Relaxed structures: Im-3m Cs(110) on I4/mcm Hf2Si(211)

3 cells of Cs(110) on 2 of Hf2Si(211), with [1-10] along [11-3]; the film is strained by +4.3% and +3.2% in the plane and −2.0% along its normal. The learned potential PET-MAD placed the film on the substrate, for up to three pairs of terminations. DFT then relaxed up to 6 Å on each side of the interface, with the rest of the substrate held and the rest of the film rigid, and the same atoms of each slab alone.

The interface (Cs9Hf40Si20), relaxed in r2SCAN+rVV10:
69
Lattice="3.7676 8.1858 0 -10.5867 0 0 0 0 36" pbc="T T F"
Si -3.596 7.603 6.547
Si 1.697 7.603 6.547
Hf -4.846 3.167 6.915
Hf 0.448 3.167 6.915
Hf -7.586 5.221 7.183
Hf -2.293 5.221 7.183
Hf -6.3 8.109 7.267
Hf -1.007 8.109 7.267
Hf -7.553 1.966 7.618
Hf -2.26 1.966 7.618
Si -4.914 5.788 7.732
Si 0.379 5.788 7.732
Si -6.202 3.881 9.124
Si -0.908 3.881 9.124
Hf -3.542 7.619 9.35
Hf 1.751 7.619 9.35
Hf -4.798 1.545 9.655
Hf 0.495 1.545 9.655
Hf -3.557 4.382 9.788
Hf 1.737 4.382 9.788
Hf -6.302 6.471 10.104
Hf -1.009 6.471 10.104
Si -7.444 2.035 10.388
Si -2.151 2.035 10.388
Si -8.703 0.177 11.648
Si -3.41 0.177 11.648
Hf -6.063 3.922 11.886
Hf -0.77 3.922 11.886
Hf -3.544 6.015 12.206
Hf 1.749 6.015 12.206
Hf -6.056 0.665 12.362
Hf -0.763 0.665 12.362
Hf -8.831 2.759 12.682
Hf -3.537 2.759 12.682
Si -6.191 6.504 12.92
Si -0.898 6.504 12.92
Si -7.453 4.643 14.178
Si -2.158 4.643 14.179
Hf -8.59 0.203 14.46
Hf -3.293 0.2 14.464
Hf -6.05 2.304 14.781
Hf -0.761 2.301 14.787
Hf -4.815 5.12 14.891
Hf 0.479 5.13 14.898
Hf -2.29 7.236 15.227
Hf 3.004 7.235 15.228
Si -8.697 2.784 15.424
Si -3.399 2.78 15.431
Si -9.981 0.885 16.845
Si -4.683 0.888 16.831
Hf -7.387 4.692 16.951
Hf -2.097 4.704 16.955
Hf -4.845 6.731 17.287
Hf 0.438 6.741 17.32
Hf -7.328 1.488 17.391
Hf -2.037 1.495 17.425
Hf -4.774 3.539 17.586
Hf 0.509 3.543 17.574
Si -2.304 7.264 18.036
Si 3 7.251 18.04
Cs -9.45 0.791 20.616
Cs -7.322 4.882 20.835
Cs -2.036 5.03 20.875
Cs -3.357 1.578 25.398
Cs 1.428 4.307 25.398
Cs -4.374 7.035 25.398
Cs -0.455 0.212 29.659
Cs -6.257 2.941 29.659
Cs -1.472 5.67 29.659

The strained slab of Im-3m Cs(110) alone (Cs9), relaxed in r2SCAN+rVV10:
9
Lattice="3.7676 8.1858 0 -10.5867 0 0 0 0 22.4" pbc="T T F"
Cs -0.176 0.223 6.918
Cs -1.187 5.677 6.886
Cs -5.99 2.941 6.96
Cs -3.16 1.559 11.252
Cs 1.624 4.287 11.252
Cs -4.178 7.016 11.252
Cs -0.258 0.193 15.514
Cs -6.06 2.922 15.514
Cs -1.275 5.65 15.514
